Relaxed structures: R-3m HgIn(01-12) on Fm-3m CoSi2(111)

4 cells of HgIn(01-12) on 6 of CoSi2(111), with [2-1-10] along [10-1]; the film is strained by +2.3% and +1.2% in the plane and −1.7% along its normal. The learned potential PET-MAD placed the film on the substrate, for up to three pairs of terminations. DFT then relaxed up to 6 Å on each side of the interface, with the rest of the substrate held and the rest of the film rigid, and the same atoms of each slab alone.

The interface (24 Co, 20 Hg, 20 In and 48 Si atoms), relaxed in r2SCAN+rVV10:
112
Lattice="3.7533 0 0 0 19.5026 0 0 0 38.4" pbc="T T F"
Si 3.748 2.168 7.053
Si 1.871 5.418 7.053
Si 3.748 8.669 7.053
Si 1.871 11.919 7.053
Si 3.748 15.17 7.053
Si 1.871 18.42 7.053
Co 3.749 -0.002 7.67
Co 1.873 3.248 7.67
Co 3.749 6.499 7.67
Co 1.873 9.749 7.67
Co 3.749 13 7.67
Co 1.873 16.25 7.67
Si 1.873 1.083 8.447
Si 3.749 4.333 8.447
Si 1.873 7.584 8.447
Si 3.749 10.834 8.447
Si 1.873 14.085 8.447
Si 3.749 17.335 8.447
Si 3.75 0.002 9.971
Si 1.874 3.252 9.971
Si 3.75 6.502 9.971
Si 1.874 9.753 9.971
Si 3.75 13.003 9.971
Si 1.874 16.254 9.971
Co 1.87 1.084 10.743
Co 3.747 4.334 10.743
Co 1.87 7.585 10.743
Co 3.747 10.835 10.743
Co 1.87 14.085 10.743
Co 3.747 17.336 10.743
Si 3.75 2.168 11.51
Si 1.873 5.418 11.51
Si 3.75 8.669 11.51
Si 1.873 11.919 11.51
Si 3.75 15.17 11.51
Si 1.873 18.42 11.51
Si 1.875 1.108 13.045
Si 1.871 7.616 13.045
Si 3.747 10.859 13.045
Si 3.751 17.367 13.046
Si 3.748 4.37 13.051
Si 1.874 14.121 13.051
Co 3.752 2.196 13.802
Co 1.87 5.455 13.815
Co 3.746 8.694 13.813
Co 1.869 11.947 13.802
Co 3.751 15.207 13.815
Co 1.875 18.446 13.814
Si 1.875 3.28 14.549
Si 3.746 13.032 14.549
Si 3.753 0.026 14.561
Si 3.747 6.533 14.579
Si 1.868 9.777 14.56
Si 1.874 16.284 14.579
Si 0.003 2.189 16.057
Si 1.869 5.462 16.082
Si 3.741 8.699 16.077
Si 1.864 11.941 16.056
Si 3.751 15.214 16.081
Si 1.879 18.453 16.079
Co 0.003 0.027 16.898
Co 1.88 3.286 16.855
Co 3.743 6.539 16.934
Co 1.864 9.777 16.896
Co 3.74 13.037 16.855
Co 1.878 16.291 16.932
Si 1.881 1.113 17.472
Si 0.002 4.345 17.453
Si 1.865 7.631 17.498
Si 3.738 10.864 17.466
Si 1.865 14.096 17.453
Si 0.002 17.383 17.498
Hg 1.954 3.061 19.532
In 3.682 6.379 19.526
Hg 3.662 12.777 19.535
In 1.935 16.131 19.52
In 0.016 0.481 19.583
In 1.849 10.218 19.576
Hg 1.761 7.87 21.186
Hg 0.099 17.613 21.177
In 0.286 4.138 21.539
In 1.56 13.904 21.525
Hg 3.086 1.706 22.704
Hg 2.572 11.497 22.7
Hg 2.155 5.655 23.239
In 3.617 8.845 23.182
In 1.99 18.569 23.174
Hg 3.439 15.384 23.25
In 2.834 2.216 25.733
Hg 0.957 4.654 25.733
In 2.834 7.092 25.733
Hg 0.957 9.53 25.733
In 2.834 11.967 25.733
Hg 0.957 14.405 25.733
In 2.834 16.843 25.733
Hg 0.957 19.281 25.733
In 0.953 1.064 28.411
In 0.953 5.94 28.411
In 0.953 10.816 28.411
In 0.953 15.691 28.411
Hg 2.821 3.47 28.479
Hg 2.821 8.346 28.479
Hg 2.821 13.222 28.479
Hg 2.821 18.098 28.479
In 2.798 0.205 31.07
In 2.798 5.081 31.07
In 2.798 9.956 31.07
In 2.798 14.832 31.07
Hg 0.92 2.646 31.37
Hg 0.92 7.522 31.37
Hg 0.92 12.397 31.37
Hg 0.92 17.273 31.37

The strained slab of R-3m HgIn(01-12) alone (20 Hg and 20 In atoms), relaxed in r2SCAN+rVV10:
40
Lattice="3.7533 0 0 0 19.5026 0 0 0 25.6" pbc="T T F"
Hg 0.857 1.784 7.229
Hg 0.854 6.663 7.235
Hg 0.846 11.541 7.226
Hg 0.846 16.414 7.219
In 2.739 4.252 7.456
In 2.728 9.131 7.455
In 2.722 14.005 7.454
In 2.732 18.876 7.459
Hg 2.889 0.988 10.086
In 1.005 3.413 10.12
Hg 2.882 5.864 10.086
In 0.993 8.29 10.12
Hg 2.876 10.742 10.084
In 0.992 13.165 10.119
Hg 2.882 15.615 10.083
In 1.003 18.036 10.12
In 2.833 2.174 12.828
Hg 0.957 4.612 12.828
In 2.833 7.05 12.828
Hg 0.957 9.488 12.828
In 2.833 11.926 12.828
Hg 0.957 14.364 12.828
In 2.833 16.801 12.828
Hg 0.957 19.239 12.828
In 0.952 1.022 15.506
In 0.952 5.898 15.506
In 0.952 10.774 15.506
In 0.952 15.649 15.506
Hg 2.82 3.429 15.574
Hg 2.82 8.304 15.574
Hg 2.82 13.18 15.574
Hg 2.82 18.056 15.574
In 2.798 0.163 18.165
In 2.798 5.039 18.165
In 2.798 9.914 18.165
In 2.798 14.79 18.165
Hg 0.919 2.604 18.465
Hg 0.919 7.48 18.465
Hg 0.919 12.355 18.465
Hg 0.919 17.231 18.465
